Relaxed structures: P63mc PbI2(0001) [4H polytype] on P63mc BeO(10-10)

2 cells of PbI2(0001) on 3 of BeO(10-10), with [11-20] along [0001]; the film is strained by +1.9% and −4.5% in the plane and +1.3% along its normal. The learned potential PET-MAD placed the film on the substrate, for up to three pairs of terminations. DFT then relaxed up to 6 Å on each side of the interface, with the rest of the substrate held and the rest of the film rigid, and the same atoms of each slab alone.

The interface (42 Be, 16 I, 42 O and 8 Pb atoms), relaxed in r2SCAN+rVV10:
108
Lattice="0 4.3662 0 -8.0661 0 0 0 0 57.6" pbc="T T F"
O -5.379 2.743 7.298
O -2.69 2.743 7.298
O -0.001 2.743 7.298
Be -5.379 4.226 7.521
Be -2.69 4.226 7.521
Be -0.002 4.226 7.521
Be -6.723 2.197 7.933
Be -4.034 2.197 7.933
Be -1.345 2.197 7.933
O -6.724 0.538 7.998
O -4.035 0.538 7.998
O -1.346 0.538 7.998
O -6.723 2.722 9.591
O -4.034 2.722 9.591
O -1.345 2.722 9.591
Be -6.722 4.351 9.622
Be -4.033 4.351 9.622
Be -1.344 4.351 9.622
O -5.377 0.537 10.349
O -2.689 0.537 10.349
O 0 0.537 10.349
Be -5.378 2.193 10.343
Be -2.689 2.193 10.343
Be -0.001 2.193 10.343
Be -5.377 0 11.904
Be -2.689 0 11.904
Be 0 0 11.904
O -5.377 2.716 11.904
O -2.689 2.716 11.904
O 0 2.716 11.904
O -6.722 0.533 12.68
O -4.033 0.533 12.68
O -1.344 0.533 12.68
Be -6.722 2.183 12.68
Be -4.033 2.183 12.68
Be -1.344 2.183 12.68
Be -6.722 0 14.232
Be -4.033 0 14.232
Be -1.344 0 14.232
O -6.722 2.716 14.232
O -4.033 2.716 14.232
O -1.344 2.716 14.232
O -5.377 0.533 15.008
O -2.689 0.533 15.008
O 0 0.533 15.008
Be -5.377 2.183 15.008
Be -2.689 2.183 15.008
Be 0 2.183 15.008
Be -5.377 0 16.561
Be -2.689 0 16.561
Be 0 0 16.561
O -5.377 2.716 16.561
O -2.689 2.716 16.561
O 0 2.716 16.561
O -6.722 0.533 17.337
O -4.033 0.533 17.337
O -1.344 0.533 17.337
Be -6.722 2.183 17.337
Be -4.033 2.183 17.337
Be -1.344 2.183 17.337
Be -6.721 0.012 18.903
Be -4.033 0.012 18.902
Be -1.345 0.012 18.903
O -6.722 2.718 18.897
O -4.034 2.719 18.897
O -1.345 2.718 18.898
Be -5.376 2.168 19.63
Be -2.691 2.169 19.63
Be 0 2.168 19.627
O -5.378 0.538 19.655
O -2.689 0.538 19.654
O 0 0.538 19.656
Be -5.376 0.014 21.317
Be -2.691 0.013 21.316
Be 0 0.011 21.317
O -5.378 2.72 21.257
O -2.689 2.719 21.258
O 0 2.717 21.258
Be -6.721 2.045 21.743
Be -1.346 2.044 21.741
Be -4.034 2.052 21.76
O -6.721 0.559 21.95
O -4.033 0.565 21.945
O -1.347 0.558 21.946
I -4.076 3.28 24.964
I -0.06 1.202 25.062
Pb -5.485 1.152 26.889
Pb -1.471 3.34 26.953
I -2.887 1.182 28.849
I -6.891 3.308 28.812
I -0.31 1.155 32.154
I -4.343 3.338 32.154
Pb -2.942 1.158 34.063
Pb -6.975 3.341 34.063
I -5.58 1.156 35.976
I -1.547 3.339 35.976
I -0.178 1.156 39.303
I -4.212 3.339 39.303
Pb -5.614 1.156 41.218
Pb -1.581 3.339 41.218
I -2.975 1.157 43.134
I -7.008 3.34 43.134
I -0.382 1.156 46.469
I -4.415 3.339 46.469
Pb -3.004 1.159 48.377
Pb -7.037 3.342 48.377
I -5.63 1.154 50.292
I -1.597 3.337 50.292

The strained slab of P63mc PbI2(0001) [4H polytype] alone (16 I and 8 Pb atoms), relaxed in r2SCAN+rVV10:
24
Lattice="0 4.3662 0 -8.0661 0 0 0 0 38.4" pbc="T T F"
I -0.091 1.15 6.55
I -4.121 3.328 6.548
Pb -5.53 1.15 8.464
Pb -1.5 3.337 8.465
I -2.908 1.152 10.376
I -6.943 3.331 10.374
I -0.325 1.154 13.714
I -4.358 3.337 13.714
Pb -2.957 1.156 15.623
Pb -6.99 3.34 15.623
I -5.595 1.154 17.537
I -1.562 3.338 17.537
I -0.194 1.155 20.864
I -4.227 3.338 20.864
Pb -5.629 1.155 22.778
Pb -1.596 3.338 22.778
I -2.99 1.155 24.694
I -7.023 3.338 24.694
I -0.397 1.155 28.03
I -4.43 3.338 28.03
Pb -3.019 1.158 29.937
Pb -7.053 3.341 29.937
I -5.645 1.153 31.852
I -1.612 3.336 31.852
